Relaxed structures from a DFT study of Si vacancy in Ni3Si (Pm-3m)

They can include metastable forms and reference structures, such as a clean host or a free molecule. Learned potentials proposed many of the starting structures, and made any amorphous part.

A periodic cell (Ni96Si31), relaxed in r2SCAN:
127
Lattice="6.9283 6.9283 6.9283 6.9283 -6.9283 -6.9283 -6.9283 6.9283 -6.9283" pbc="T T T"
Ni 1.728 0.002 -12.121
Ni 1.728 -1.727 -10.392
Si 0 0 -10.393
Ni -1.727 1.728 -10.395
Ni 1.736 1.736 -10.393
Si -0.013 3.464 -10.38
Si -3.464 3.464 -10.34
Ni 3.464 -1.735 -8.669
Ni 1.736 0 -8.658
Ni 5.193 0 -8.658
Ni 0.002 1.728 -8.666
Ni 3.464 1.736 -8.658
Ni -1.735 3.464 -8.658
Ni 1.724 3.464 -8.658
Ni -3.464 5.194 -8.658
Ni 3.464 5.193 -8.658
Ni 5.193 -5.192 -6.929
Si 3.464 -3.464 -6.929
Ni 1.736 -1.735 -6.929
Ni 5.193 -1.735 -6.929
Si -0.013 0.014 -6.929
Si 3.464 0 -6.929
Ni -1.735 1.735 -6.929
Ni 1.724 1.735 -6.929
Ni 5.204 1.735 -6.929
Si -0.053 3.464 -6.929
Si 3.464 3.465 -6.929
Ni -5.193 5.194 -6.929
Ni -1.735 5.194 -6.929
Ni 1.724 5.194 -6.929
Ni 5.204 5.194 -6.929
Si -6.915 6.915 -6.929
Si -3.464 6.875 -6.929
Si -0.013 6.915 -6.929
Ni 6.928 -5.192 -5.201
Ni 5.194 -3.464 -5.189
Ni 3.464 -1.735 -5.189
Ni 6.928 -1.735 -5.201
Ni 1.736 0 -5.201
Ni 5.193 0 -5.201
Ni 8.656 -0.001 -5.193
Ni 0.002 1.728 -5.193
Ni 3.464 1.736 -5.201
Ni 6.927 1.728 -5.193
Ni -1.735 3.464 -5.2
Ni 1.724 3.464 -5.2
Ni 5.204 3.465 -5.2
Ni -3.464 5.194 -5.2
Ni 0.001 5.201 -5.193
Ni 3.464 5.193 -5.201
Ni 6.927 5.201 -5.193
Ni -1.727 6.93 -5.193
Ni 1.736 6.929 -5.201
Ni 5.193 6.929 -5.201
Ni -3.464 8.653 -5.2
Ni 3.464 8.664 -5.189
Ni 1.728 -1.727 -3.466
Ni 5.201 -1.727 -3.466
Ni 8.664 -1.736 -3.465
Si 0 0 -3.465
Si 3.464 -0.013 -3.452
Si 6.928 0 -3.465
Ni -1.727 1.728 -3.464
Ni 1.736 1.736 -3.465
Ni 5.193 1.736 -3.465
Ni 8.656 1.728 -3.464
Si -3.464 3.465 -3.519
Si -0.013 3.465 -3.479
Si 3.464 3.465 -3.465
Si 6.942 3.465 -3.479
Ni -1.727 5.201 -3.464
Ni 1.736 5.193 -3.465
Ni 5.193 5.193 -3.465
Si -3.464 6.915 -3.479
Si 0 6.929 -3.465
Si 3.464 6.942 -3.452
Ni -1.736 8.665 -3.465
Ni 1.728 8.656 -3.466
Si 0.014 10.393 -3.452
Ni 6.93 -1.727 -1.738
Ni 1.728 0.002 -1.738
Ni 5.201 0.002 -1.738
Ni 8.664 0 -1.729
Ni 12.121 0 -1.729
Ni 0 1.736 -1.729
Ni 3.464 1.724 -1.73
Ni 6.928 1.736 -1.729
Ni 10.393 1.735 -1.741
Ni -1.735 3.464 -1.741
Ni 1.736 3.464 -1.729
Ni 5.193 3.465 -1.729
Ni 8.664 3.465 -1.741
Ni 0 5.193 -1.729
Ni 3.464 5.204 -1.73
Ni 6.928 5.193 -1.729
Ni 1.728 6.927 -1.738
Ni 5.201 6.927 -1.738
Ni -0.001 8.656 -1.738
Ni 3.464 8.664 -1.73
Ni -1.724 10.393 -1.73
Ni 1.735 10.393 -1.73
Si 10.393 0 -0.001
Ni 1.735 1.724 -0.001
Ni 5.193 1.725 -0.001
Ni 8.664 1.736 -0.001
Si 0 3.464 -0.001
Si 3.464 3.465 -0.001
Si 6.928 3.465 -0.001
Ni 1.735 5.204 -0.001
Ni 5.193 5.204 -0.001
Si 0.014 6.942 -0.001
Si 3.464 6.982 -0.001
Ni 1.735 8.664 -0.001
Si 0.053 10.393 -0.001
Ni 6.928 1.736 1.727
Ni 1.736 3.465 1.727
Ni 5.193 3.464 1.727
Ni 8.663 3.465 1.739
Ni 3.464 5.204 1.728
Ni 6.928 5.193 1.727
Ni 5.201 6.927 1.736
Ni 3.464 8.664 1.728
Ni 1.735 10.393 1.728
Si 3.464 6.942 3.45
Si 3.464 3.464 3.463
Ni 5.193 5.193 3.463
Ni 6.927 5.201 5.191

A periodic cell (Ni96Si31), relaxed in r2SCAN:
127
Lattice="6.9283 6.9283 6.9283 6.9283 -6.9283 -6.9283 -6.9283 6.9283 -6.9283" pbc="T T T"
Ni 0.025 1.686 -12.127
Ni 1.84 -1.74 -10.395
Si 0.034 -0.016 -10.398
Ni -1.716 1.725 -10.405
Ni 1.739 1.729 -10.395
Si 3.465 0.047 -10.292
Ni 5.175 -3.467 -8.66
Ni 1.722 0.003 -8.652
Ni 0.005 1.74 -8.669
Ni -1.735 3.461 -8.673
Ni 1.731 3.47 -8.662
Ni -0.011 5.189 -8.661
Ni 3.464 -1.724 -8.605
Ni 3.464 1.748 -8.639
Ni 5.208 -5.204 -6.92
Si 6.913 -3.46 -6.942
Ni 5.218 -1.727 -6.918
Si 3.464 -0.001 -6.924
Ni 1.729 1.743 -6.926
Ni 5.2 1.743 -6.926
Si -0.046 3.467 -6.922
Si 3.464 3.48 -6.917
Ni -5.151 5.214 -6.925
Ni -1.777 5.214 -6.925
Ni 1.712 5.191 -6.922
Ni 5.217 5.191 -6.922
Si -6.904 6.918 -6.924
Si -0.024 6.918 -6.924
Ni 5.219 -3.473 -5.2
Ni 8.63 -3.454 -5.198
Ni 3.464 -1.758 -5.209
Ni 6.929 -1.715 -5.189
Ni 1.76 0.006 -5.194
Ni 5.168 0.007 -5.194
Ni 0.002 1.702 -5.202
Ni 6.927 1.702 -5.202
Ni 3.464 1.771 -5.192
Ni -1.713 3.44 -5.187
Ni 8.642 3.44 -5.187
Ni 1.682 3.473 -5.196
Ni 5.247 3.473 -5.196
Si -3.464 4.957 -5.156
Ni -0.036 5.246 -5.183
Ni 3.464 5.172 -5.202
Ni 6.964 5.246 -5.183
Ni -5.037 6.902 -5.192
Ni -1.891 6.902 -5.192
Ni 1.749 6.922 -5.196
Ni 5.18 6.922 -5.196
Ni -0.024 8.614 -5.199
Si 6.923 -3.461 -3.464
Si 10.392 -3.446 -3.46
Ni 1.73 -1.731 -3.477
Ni 5.199 -1.731 -3.477
Ni 8.669 -1.723 -3.458
Si -0.015 0.014 -3.467
Si 3.464 0.001 -3.471
Si 6.944 0.014 -3.467
Si 10.393 0.051 -3.461
Ni 1.718 1.747 -3.468
Ni 5.21 1.747 -3.468
Ni 8.659 1.724 -3.454
Si -0.071 3.468 -3.465
Si 3.464 3.48 -3.475
Si 6.999 3.468 -3.465
Ni -1.84 5.189 -3.466
Ni 1.721 5.189 -3.471
Ni 5.207 5.189 -3.471
Si -0.033 6.912 -3.47
Si 3.464 6.926 -3.468
Ni -1.739 8.657 -3.467
Ni 1.716 8.653 -3.477
Si 3.464 10.384 -3.452
Ni 3.464 -1.716 -1.764
Ni 3.464 1.752 -1.758
Ni -0.017 5.189 -1.753
Ni 6.946 5.189 -1.753
Ni 1.712 6.919 -1.75
Ni 5.216 6.919 -1.75
Ni 3.464 8.625 -1.763
Ni 10.393 -1.718 -1.717
Ni 1.723 0.007 -1.749
Ni 5.206 0.007 -1.749
Ni 8.643 -0.005 -1.716
Ni 0 1.74 -1.722
Ni 6.929 1.74 -1.722
Ni 10.393 1.716 -1.726
Ni 1.725 3.47 -1.732
Ni 5.204 3.47 -1.732
Ni 8.682 3.461 -1.732
Ni 3.464 5.205 -1.738
Ni -1.722 6.932 -1.724
Ni -0.005 8.668 -1.74
Ni -1.731 10.398 -1.734
Ni 1.735 10.389 -1.745
Ni 0.011 12.117 -1.733
Si 3.464 0.055 -0.09
Si 10.393 0.01 -0.008
Ni 1.74 1.729 0.002
Ni 5.189 1.729 0.002
Ni 8.649 1.725 0.008
Si 3.464 3.482 -0.008
Si 6.944 3.469 -0.014
Si 10.393 3.452 -0.036
Ni 1.728 5.202 -0.008
Ni 5.2 5.202 -0.008
Ni 8.639 5.201 0.01
Si 0.006 6.931 0.001
Si 6.922 6.931 0.001
Si 3.464 6.963 0.005
Ni 1.722 8.638 -0.011
Ni 5.207 8.638 -0.011
Si 0.046 10.395 0.006
Ni 3.464 10.36 0.005
Ni 10.393 1.746 1.73
Ni 3.464 1.806 1.732
Ni 5.227 3.475 1.73
Ni 8.638 3.455 1.728
Ni 3.464 5.189 1.727
Ni 6.928 5.213 1.74
Ni 1.74 6.92 1.732
Ni 5.189 6.92 1.732
Ni 3.464 8.651 1.749
Si 6.934 3.467 3.464
Ni 5.188 5.206 3.471
Ni 5.198 8.652 3.475
Ni 5.214 6.923 5.212

A periodic cell (Ni96Si31), relaxed in r2SCAN:
127
Lattice="6.9283 6.9283 6.9283 6.9283 -6.9283 -6.9283 -6.9283 6.9283 -6.9283" pbc="T T T"
Ni 0.026 1.67 -12.125
Ni 1.794 -1.72 -10.395
Si 0.028 -0.009 -10.398
Ni -1.717 1.728 -10.407
Ni 1.743 1.729 -10.395
Si 3.465 0.063 -10.286
Ni 5.178 -3.468 -8.657
Ni 0.001 1.75 -8.672
Ni -1.75 3.46 -8.665
Ni 1.736 3.472 -8.666
Ni -0.011 5.181 -8.652
Ni 3.465 -1.715 -8.621
Ni 1.714 0.009 -8.646
Ni 3.465 1.749 -8.631
Ni 5.211 -5.2 -6.915
Ni 5.213 -1.729 -6.915
Si 3.465 -0.004 -6.931
Ni 1.719 1.747 -6.924
Ni 5.211 1.747 -6.924
Si -0.047 3.462 -6.931
Si 3.465 3.477 -6.914
Ni -5.134 5.209 -6.928
Ni -1.792 5.209 -6.927
Ni 1.717 5.188 -6.921
Ni 5.213 5.188 -6.921
Si -6.9 6.92 -6.924
Si -0.027 6.92 -6.924
Si 3.465 6.928 -6.925
Ni 5.236 -3.468 -5.197
Ni 8.604 -3.451 -5.197
Ni 3.465 -1.766 -5.197
Ni 6.941 -1.681 -5.197
Ni 1.777 0.011 -5.197
Ni 5.153 0.011 -5.197
Ni -0.018 1.667 -5.197
Ni 6.948 1.667 -5.197
Ni 3.465 1.784 -5.197
Ni -1.673 3.43 -5.197
Ni 8.603 3.43 -5.197
Ni 1.66 3.469 -5.197
Ni 5.27 3.469 -5.197
Si -3.463 4.98 -5.197
Ni 3.465 5.155 -5.197
Ni -0.035 5.266 -5.197
Ni 6.965 5.267 -5.197
Ni -5.007 6.905 -5.197
Ni -1.919 6.905 -5.197
Ni 1.763 6.92 -5.197
Ni 5.167 6.92 -5.197
Ni -0.025 8.599 -5.197
Si 6.922 -3.458 -3.46
Si 10.393 -3.443 -3.456
Ni 5.213 -1.729 -3.479
Ni 8.665 -1.712 -3.461
Si 3.465 -0.004 -3.463
Si 6.939 0.004 -3.471
Ni 1.719 1.747 -3.47
Ni 5.211 1.747 -3.47
Ni 8.672 1.699 -3.461
Si -0.047 3.461 -3.463
Si 3.465 3.476 -3.479
Si 6.977 3.461 -3.463
Ni -1.792 5.209 -3.466
Ni 1.717 5.188 -3.473
Ni 5.213 5.188 -3.473
Si -0.027 6.919 -3.47
Si 3.465 6.928 -3.469
Ni -1.741 8.658 -3.467
Ni 1.719 8.656 -3.479
Si 3.465 10.387 -3.453
Si 10.393 0.032 -3.443
Ni 3.465 -1.715 -1.773
Ni 3.465 1.749 -1.762
Ni 1.705 6.921 -1.756
Ni 5.225 6.921 -1.756
Ni 3.465 8.624 -1.758
Ni 10.393 -1.714 -1.721
Ni 1.713 0.01 -1.748
Ni 5.216 0.01 -1.748
Ni 8.634 -0.007 -1.71
Ni 0.001 1.75 -1.721
Ni 6.929 1.75 -1.721
Ni 10.393 1.696 -1.707
Ni 1.736 3.472 -1.728
Ni 5.194 3.472 -1.728
Ni 8.68 3.46 -1.729
Ni -0.012 5.181 -1.741
Ni 3.465 5.214 -1.745
Ni 6.941 5.181 -1.741
Ni -1.712 6.938 -1.717
Ni 0.001 8.678 -1.744
Ni -1.734 10.4 -1.738
Ni 1.751 10.389 -1.737
Ni 0.013 12.11 -1.724
Si 3.465 0.063 -0.108
Ni 1.742 1.729 0.001
Ni 5.188 1.729 0.001
Ni 8.647 1.728 0.013
Si -0.006 3.47 -0.006
Si 3.465 3.485 -0.009
Si 6.936 3.47 -0.005
Si 10.393 3.458 -0.013
Ni 1.737 5.216 -0.005
Ni 5.193 5.216 -0.005
Ni 8.645 5.199 0.013
Si 0.011 6.932 0.005
Si 6.919 6.932 0.005
Si 3.465 6.961 -0.022
Ni 1.744 8.627 -0.005
Ni 5.186 8.627 -0.005
Si 0.048 10.39 -0.002
Ni 3.465 10.307 0.054
Ni 3.465 1.836 1.731
Ni 10.393 1.758 1.731
Ni 5.254 3.477 1.731
Ni 8.623 3.46 1.732
Ni 3.465 5.154 1.732
Ni 6.917 5.247 1.731
Ni 1.849 6.95 1.731
Ni 5.081 6.95 1.731
Ni 8.645 5.199 3.45
Ni 3.465 10.307 3.409
Si 6.936 3.47 3.468
Ni 5.194 5.216 3.468
Si 6.919 6.932 3.458
Ni 5.186 8.627 3.468
Ni 5.224 6.921 5.218

A periodic cell (Ni96Si31), relaxed in r2SCAN:
127
Lattice="6.9283 6.9283 6.9283 6.9283 -6.9283 -6.9283 -6.9283 6.9283 -6.9283" pbc="T T T"
Ni 1.794 -1.714 -10.412
Si 0.01 0.006 -10.402
Ni -1.72 1.74 -10.402
Ni 1.73 1.743 -10.398
Si -3.464 3.474 -10.37
Ni 3.464 -1.719 -8.66
Ni 1.731 0.011 -8.666
Ni 0.002 1.744 -8.664
Ni 3.464 1.746 -8.663
Ni -1.731 3.479 -8.665
Ni 1.729 3.477 -8.662
Ni 5.195 -5.18 -6.931
Si 3.464 -3.451 -6.933
Ni 1.728 -1.72 -6.932
Ni 5.2 -1.72 -6.932
Si -0.008 0.019 -6.932
Si 3.464 0.013 -6.933
Ni -1.731 1.744 -6.93
Ni 1.729 1.747 -6.932
Ni 5.199 1.747 -6.932
Ni -3.464 3.518 -6.891
Si -0.036 3.482 -6.927
Si 3.464 3.482 -6.928
Ni -5.181 5.227 -6.919
Ni -1.747 5.227 -6.919
Ni 1.716 5.207 -6.928
Ni 5.213 5.206 -6.928
Si -3.464 6.9 -6.926
Ni 6.934 -5.188 -5.205
Ni 5.194 -3.452 -5.197
Ni 3.464 -1.72 -5.2
Ni 6.928 -1.72 -5.201
Ni 1.737 0.015 -5.202
Ni 5.191 0.015 -5.202
Ni -0.001 1.739 -5.199
Ni 6.929 1.739 -5.2
Ni 3.464 1.754 -5.2
Ni -1.747 3.49 -5.182
Ni 1.716 3.481 -5.203
Ni 5.212 3.481 -5.203
Ni -0.024 5.224 -5.185
Ni 3.464 5.205 -5.205
Ni 6.952 5.224 -5.185
Ni -5.134 6.925 -5.195
Ni -1.794 6.925 -5.195
Ni 1.733 6.938 -5.202
Ni 5.195 6.939 -5.203
Si 6.92 -3.451 -3.461
Ni 1.732 -1.715 -3.473
Ni 5.197 -1.715 -3.473
Ni 8.666 -1.721 -3.465
Si 0 0.013 -3.468
Si 3.464 0.01 -3.462
Si 6.928 0.013 -3.468
Ni -1.726 1.74 -3.463
Ni 8.654 1.74 -3.463
Ni 1.73 1.751 -3.469
Ni 5.198 1.751 -3.469
Si -3.464 3.484 -3.508
Si -0.013 3.486 -3.475
Si 3.464 3.478 -3.469
Si 6.942 3.486 -3.475
Ni -1.794 5.215 -3.484
Ni 1.733 5.207 -3.471
Ni 5.195 5.207 -3.471
Si -3.464 6.944 -3.465
Si -0.011 6.935 -3.474
Si 3.464 6.954 -3.455
Ni -1.731 8.671 -3.469
Ni 1.72 8.669 -3.473
Ni 3.464 -1.708 -1.737
Ni 6.927 -1.719 -1.742
Ni 10.392 -1.72 -1.726
Ni 1.726 0.017 -1.741
Ni 5.202 0.017 -1.74
Ni 8.659 0.012 -1.73
Ni 0 1.75 -1.731
Ni 3.464 1.739 -1.735
Ni 6.928 1.75 -1.731
Ni 10.392 1.746 -1.742
Ni -1.737 3.479 -1.746
Ni 1.733 3.478 -1.733
Ni 5.195 3.478 -1.733
Ni 8.665 3.479 -1.746
Ni -0.006 5.204 -1.74
Ni 3.464 5.214 -1.736
Ni 6.934 5.204 -1.74
Ni -1.731 6.94 -1.737
Ni 1.721 6.936 -1.74
Ni 5.208 6.936 -1.74
Ni -0.002 8.673 -1.736
Ni 3.464 8.663 -1.746
Ni -1.729 10.405 -1.734
Ni 1.731 10.407 -1.737
Si 0.014 0.005 0.005
Si 6.915 0.005 0.005
Si 10.392 0.012 -0.003
Ni 1.737 1.735 -0.002
Ni 5.191 1.735 -0.002
Ni 8.661 1.748 -0.003
Si 0 3.476 -0.005
Si 3.464 3.476 -0.003
Si 6.928 3.476 -0.005
Ni 1.734 5.212 -0.004
Ni 5.194 5.212 -0.004
Si 0.008 6.948 -0.003
Si 3.464 6.967 -0.006
Ni 1.731 8.672 -0.002
Si 0.036 10.41 0.001
Ni 3.464 1.749 1.729
Ni 6.922 1.741 1.723
Ni 10.392 1.745 1.734
Ni 1.729 3.477 1.727
Ni 5.2 3.477 1.727
Ni 8.662 3.477 1.732
Ni 3.464 5.209 1.728
Ni 6.928 5.208 1.728
Ni 1.731 6.936 1.732
Ni 5.197 6.936 1.732
Ni 3.464 8.672 1.74
Ni 1.747 10.419 1.746
Si 3.464 3.476 3.461
Si 6.936 3.477 3.467
Ni 5.191 5.207 3.463
Si 3.464 6.947 3.457
Ni 6.929 5.21 5.186
Ni 5.198 6.94 5.198

A periodic cell (Ni96Si31), relaxed in r2SCAN:
127
Lattice="6.9283 6.9283 6.9283 6.9283 -6.9283 -6.9283 -6.9283 6.9283 -6.9283" pbc="T T T"
Ni 0.02 1.683 -12.126
Ni 1.76 -1.716 -10.387
Si 0.018 -0.007 -10.393
Ni -1.72 1.729 -10.4
Ni 1.737 1.735 -10.399
Si -3.461 3.461 -10.373
Si 3.451 0.079 -10.314
Ni 5.201 0.012 -8.654
Ni 0 1.744 -8.668
Ni -1.734 3.473 -8.656
Ni 1.722 3.472 -8.66
Ni 3.464 -1.71 -8.635
Ni 1.72 0.011 -8.647
Ni 3.462 1.757 -8.643
Ni -0.024 5.195 -8.618
Si 3.468 -3.467 -6.951
Ni 5.208 -5.199 -6.924
Si 6.918 -3.457 -6.936
Ni 5.209 -1.731 -6.926
Si 3.465 0.001 -6.928
Ni 1.723 1.747 -6.925
Ni 5.2 1.744 -6.928
Si -0.047 3.481 -6.918
Si 3.465 3.478 -6.919
Ni -5.168 5.212 -6.937
Ni 1.729 5.193 -6.921
Ni 5.208 5.194 -6.928
Si -6.91 6.921 -6.931
Si -0.011 6.928 -6.922
Ni -1.833 5.322 -6.85
Ni 5.218 -3.47 -5.198
Ni 8.629 -3.459 -5.198
Ni 3.468 -1.749 -5.198
Ni 6.925 -1.714 -5.198
Ni 1.753 0.006 -5.198
Ni 5.168 0.004 -5.198
Ni 0.001 1.71 -5.198
Ni 6.919 1.695 -5.198
Ni 3.465 1.762 -5.198
Ni 8.61 3.44 -5.198
Ni -1.683 3.48 -5.198
Ni 1.695 3.473 -5.198
Ni 5.241 3.472 -5.198
Si -3.507 5 -5.198
Ni 3.469 5.175 -5.198
Ni -0.023 5.28 -5.197
Ni 6.947 5.254 -5.198
Ni -5.033 6.897 -5.198
Ni 1.754 6.927 -5.198
Ni 5.175 6.928 -5.198
Ni -0.025 8.592 -5.198
Si 6.918 -3.457 -3.459
Ni 5.209 -1.731 -3.469
Ni 8.651 -1.731 -3.455
Si 3.465 0.001 -3.468
Si 6.93 0.002 -3.462
Ni 1.723 1.747 -3.47
Ni 5.201 1.744 -3.467
Ni 8.647 1.71 -3.455
Si -0.046 3.481 -3.478
Si 3.465 3.478 -3.476
Si 6.965 3.465 -3.465
Ni 1.729 5.193 -3.474
Ni 5.208 5.194 -3.468
Ni -1.833 5.322 -3.546
Si -0.011 6.928 -3.473
Si 3.467 6.929 -3.465
Ni -1.736 8.609 -3.486
Ni 1.722 8.657 -3.476
Ni 3.464 -1.71 -1.761
Ni 3.462 1.757 -1.753
Ni -0.024 5.194 -1.777
Ni 3.466 8.63 -1.757
Ni 10.393 -1.727 -1.732
Ni 1.72 0.011 -1.748
Ni 5.201 0.012 -1.742
Ni 8.642 -0.009 -1.717
Ni 0 1.744 -1.728
Ni 6.924 1.74 -1.72
Ni 10.394 1.701 -1.711
Ni -1.734 3.472 -1.739
Ni 1.722 3.472 -1.735
Ni 5.2 3.464 -1.73
Ni 8.663 3.461 -1.72
Ni 3.465 5.201 -1.735
Ni 6.934 5.187 -1.729
Ni 1.714 6.919 -1.75
Ni 5.213 6.92 -1.743
Ni -0.005 8.668 -1.747
Ni -1.729 10.393 -1.737
Ni 1.735 10.389 -1.748
Ni 0.006 12.115 -1.738
Si 3.451 0.079 -0.081
Si 10.395 0.001 -0.002
Ni 1.737 1.735 0.003
Ni 5.192 1.681 0.019
Ni 8.65 1.728 0.009
Si 3.468 3.469 -0.001
Si 6.93 3.458 0.003
Ni 1.722 5.197 -0.012
Ni 5.192 5.192 -0.001
Ni 8.655 5.199 0.01
Si 0.001 6.93 -0.005
Si 6.921 6.93 0.005
Si 3.463 6.952 -0.002
Ni 1.719 8.638 -0.012
Ni 5.21 8.642 -0.005
Si 0.036 10.393 -0.002
Ni 3.469 10.372 0
Ni 3.49 1.749 1.731
Ni 10.396 1.751 1.731
Ni 5.218 3.443 1.73
Ni 8.65 3.459 1.731
Ni 3.46 5.178 1.73
Ni 6.928 5.197 1.73
Ni 1.738 6.913 1.73
Ni 5.192 6.912 1.731
Ni 3.466 8.631 1.731
Si 3.468 3.469 3.462
Si 6.93 3.458 3.458
Ni 5.192 5.192 3.462
Ni 8.655 5.199 3.451
Si 6.921 6.93 3.456
Si 3.463 6.952 3.463
Ni 5.21 8.642 3.466
Ni 3.469 10.372 3.461
Ni 5.213 6.92 5.204

A periodic cell (Ni96Si31), relaxed in r2SCAN:
127
Lattice="6.9283 6.9283 6.9283 6.9283 -6.9283 -6.9283 -6.9283 6.9283 -6.9283" pbc="T T T"
Ni 0.021 1.69 -12.128
Ni 1.793 -1.705 -10.393
Si 0.022 -0.006 -10.397
Ni -1.718 1.732 -10.405
Ni 1.733 1.733 -10.393
Si 3.443 0.067 -10.279
Ni 0 1.742 -8.665
Ni -1.735 3.465 -8.664
Ni 1.726 3.472 -8.659
Ni -0.014 5.191 -8.655
Ni 3.484 -1.708 -8.65
Ni 1.718 0.009 -8.637
Ni 3.462 1.754 -8.633
Ni 5.212 -1.72 -6.945
Si 3.472 -0.002 -6.931
Ni 1.721 1.749 -6.922
Ni 5.2 1.742 -6.928
Si -0.046 3.477 -6.92
Si 3.462 3.48 -6.915
Ni -5.146 5.217 -6.926
Ni -1.77 5.233 -6.903
Ni 1.713 5.19 -6.919
Ni 5.211 5.193 -6.923
Si -6.905 6.917 -6.925
Si -0.027 6.909 -6.917
Ni 5.215 -3.469 -5.211
Ni 8.628 -3.454 -5.198
Ni 3.464 -1.758 -5.21
Ni 6.923 -1.716 -5.199
Ni 1.757 0.006 -5.202
Ni 5.167 0.003 -5.199
Ni -0.003 1.71 -5.196
Ni 6.922 1.699 -5.203
Ni 3.463 1.769 -5.198
Ni 8.622 3.444 -5.188
Ni -1.694 3.47 -5.169
Ni 1.68 3.477 -5.193
Ni 5.242 3.473 -5.195
Si -3.465 5.007 -5.189
Ni 3.465 5.173 -5.201
Ni 6.954 5.25 -5.191
Ni -5.042 6.912 -5.202
Ni 1.752 6.921 -5.2
Ni 5.177 6.925 -5.193
Ni -0.034 8.59 -5.2
Ni -0.043 5.258 -5.137
Ni -1.932 6.847 -5.098
Si 6.916 -3.458 -3.463
Si 10.392 -3.448 -3.458
Ni 5.2 -1.733 -3.479
Ni 8.66 -1.727 -3.459
Si 3.463 -0.001 -3.471
Si 6.938 0.008 -3.467
Si 10.389 0.023 -3.461
Ni -1.72 1.72 -3.453
Ni 1.722 1.745 -3.47
Ni 5.203 1.744 -3.469
Ni 8.646 1.709 -3.454
Ni -3.422 3.477 -3.465
Si -0.051 3.471 -3.463
Si 3.462 3.479 -3.476
Si 6.968 3.463 -3.465
Ni 1.726 5.194 -3.47
Ni 5.204 5.192 -3.468
Si -0.014 6.931 -3.464
Si 3.463 6.927 -3.466
Ni -1.739 8.659 -3.465
Ni 1.714 8.652 -3.476
Si 0.004 10.392 -3.461
Si 3.467 10.387 -3.45
Ni 3.467 -1.716 -1.762
Ni 3.463 1.752 -1.756
Ni -0.034 5.192 -1.804
Ni -1.724 6.921 -1.777
Ni 3.463 8.627 -1.761
Ni 10.391 -1.724 -1.724
Ni 1.723 0.007 -1.749
Ni 5.205 0.006 -1.75
Ni 8.642 -0.009 -1.712
Ni 0.002 1.736 -1.723
Ni 6.923 1.741 -1.717
Ni 10.392 1.706 -1.712
Ni -1.728 3.468 -1.736
Ni 1.721 3.471 -1.736
Ni 5.197 3.467 -1.73
Ni 8.675 3.465 -1.731
Ni 3.463 5.205 -1.735
Ni 6.937 5.186 -1.744
Ni 1.71 6.918 -1.744
Ni 5.214 6.922 -1.75
Ni -0.006 8.664 -1.734
Ni -1.73 10.397 -1.73
Ni 1.736 10.388 -1.743
Ni 0.01 12.117 -1.73
Si 3.468 0.065 -0.092
Si 10.393 0 -0.001
Ni 1.738 1.733 -0.002
Ni 5.187 1.713 0.009
Ni 8.646 1.728 0.009
Ni 12.135 1.718 0.007
Si -0.01 3.474 -0.012
Si 3.463 3.478 -0.007
Si 6.933 3.465 -0.005
Si 10.396 3.458 -0.026
Ni 1.724 5.198 -0.012
Ni 5.196 5.202 -0.007
Ni 8.65 5.191 0.005
Si -0.003 6.925 -0.008
Si 6.92 6.929 0.004
Si 3.464 6.953 0
Ni 1.723 8.638 -0.008
Ni 5.206 8.637 -0.006
Si 0.044 10.397 0.004
Ni 3.47 10.362 0.006
Ni 10.391 1.75 1.731
Ni 3.465 1.803 1.734
Ni 5.232 3.469 1.726
Ni 8.631 3.452 1.731
Ni 3.464 5.182 1.73
Ni 6.931 5.212 1.734
Ni 1.737 6.912 1.726
Ni 5.19 6.915 1.736
Ni 3.466 8.634 1.744
Ni 5.194 5.196 3.467
Ni 8.657 5.197 3.451
Si 6.924 6.929 3.461
Ni 5.211 6.918 5.205
